Relaxed point defects in Mo5Ge3 (I4/mcm)

Each is one defect in a periodic cell, named by the atoms that it adds and removes. Nearby atoms may have rearranged, and its site needn't be the most stable one. Unless it was free, the lattice is the bulk crystal's, which may come from another functional.

One Mo vacancy (Ge18Mo29), relaxed in r2SCAN:
47
Lattice="0 9.8475 0 -9.8475 0 0 4.9237 -4.9237 7.4374" pbc="T T T"
Mo -2.26 0.794 0.011
Mo -4.13 2.664 0.011
Mo -5.717 7.184 0.011
Mo -7.587 9.054 0.011
Ge -1.562 3.362 0.189
Ge -8.286 6.486 0.189
Mo -4.924 0 1.24
Ge 0 0 1.24
Ge -4.924 4.924 1.24
Ge -8.286 3.362 2.29
Ge -1.562 6.486 2.29
Ge -6.557 -1.634 2.496
Mo -2.26 -0.794 2.469
Mo -7.587 0.794 2.469
Ge -3.29 1.634 2.496
Mo -0.755 2.259 2.522
Mo -5.717 2.664 2.469
Mo -2.664 4.169 2.522
Mo -7.183 5.679 2.522
Mo -4.13 7.184 2.469
Mo 0.755 7.588 2.522
Mo 0 4.924 3.616
Ge 0 0 3.726
Ge -4.924 4.924 3.726
Mo -4.924 0 3.792
Ge -3.283 -1.641 4.948
Ge -6.565 1.641 4.948
Ge 1.641 -3.283 4.968
Mo -5.704 -2.649 4.958
Mo -0.78 -2.275 4.959
Mo 2.275 -0.78 4.958
Mo -2.275 0.78 4.958
Mo 0.78 2.275 4.959
Mo -4.144 2.649 4.958
Ge -1.641 3.283 4.968
Mo 2.649 4.144 4.959
Mo -2.649 5.704 4.959
Mo 0 4.924 6.124
Ge 0 0 6.19
Ge -4.924 4.924 6.19
Mo -4.924 0 6.3
Ge -1.634 -3.29 7.42
Mo -4.169 -2.664 7.394
Mo -2.259 -0.755 7.394
Mo 2.259 0.755 7.394
Mo 4.169 2.664 7.394
Ge 1.634 3.29 7.42

One Ge vacancy (Ge17Mo30), relaxed in r2SCAN:
47
Lattice="0 9.8475 0 -9.8475 0 0 4.9237 -4.9237 7.4374" pbc="T T T"
Mo -2.282 0.757 0.015
Ge -6.593 1.653 0.007
Mo -9.091 2.282 0.015
Mo -4.175 2.667 -0.001
Ge -1.653 3.255 0.007
Mo -7.181 4.175 -0.001
Mo -2.667 5.672 -0.001
Ge -8.194 6.593 0.007
Mo -5.672 7.181 -0.001
Mo -0.757 7.565 0.015
Ge -3.255 8.194 0.007
Mo -7.565 9.091 0.015
Mo -4.924 0 1.24
Ge -4.924 4.924 1.24
Mo 0 4.924 1.24
Mo -2.282 -0.757 2.464
Mo -7.565 0.757 2.464
Ge -3.255 1.653 2.473
Mo -0.757 2.282 2.464
Mo -5.672 2.667 2.48
Ge -8.194 3.255 2.473
Mo -2.667 4.175 2.48
Mo -7.181 5.672 2.48
Ge -1.653 6.593 2.473
Mo -4.175 7.181 2.48
Mo 0.757 7.565 2.464
Ge -6.593 8.194 2.473
Ge 0 0 3.398
Mo -4.924 0 3.718
Mo 0 4.924 3.718
Ge -4.924 4.924 3.824
Mo -0.764 -2.261 4.946
Mo 2.261 -0.764 4.946
Mo -2.261 0.764 4.946
Mo 0.764 2.261 4.946
Ge 1.653 -3.271 4.958
Mo -5.688 -2.662 4.971
Ge -3.271 -1.653 4.958
Ge 3.271 1.653 4.958
Mo -4.159 2.662 4.971
Ge -1.653 3.271 4.958
Mo 2.662 4.159 4.971
Mo -2.662 5.688 4.971
Ge 0 0 6.092
Mo -4.924 0 6.198
Mo 0 4.924 6.198
Ge -4.924 4.924 6.519
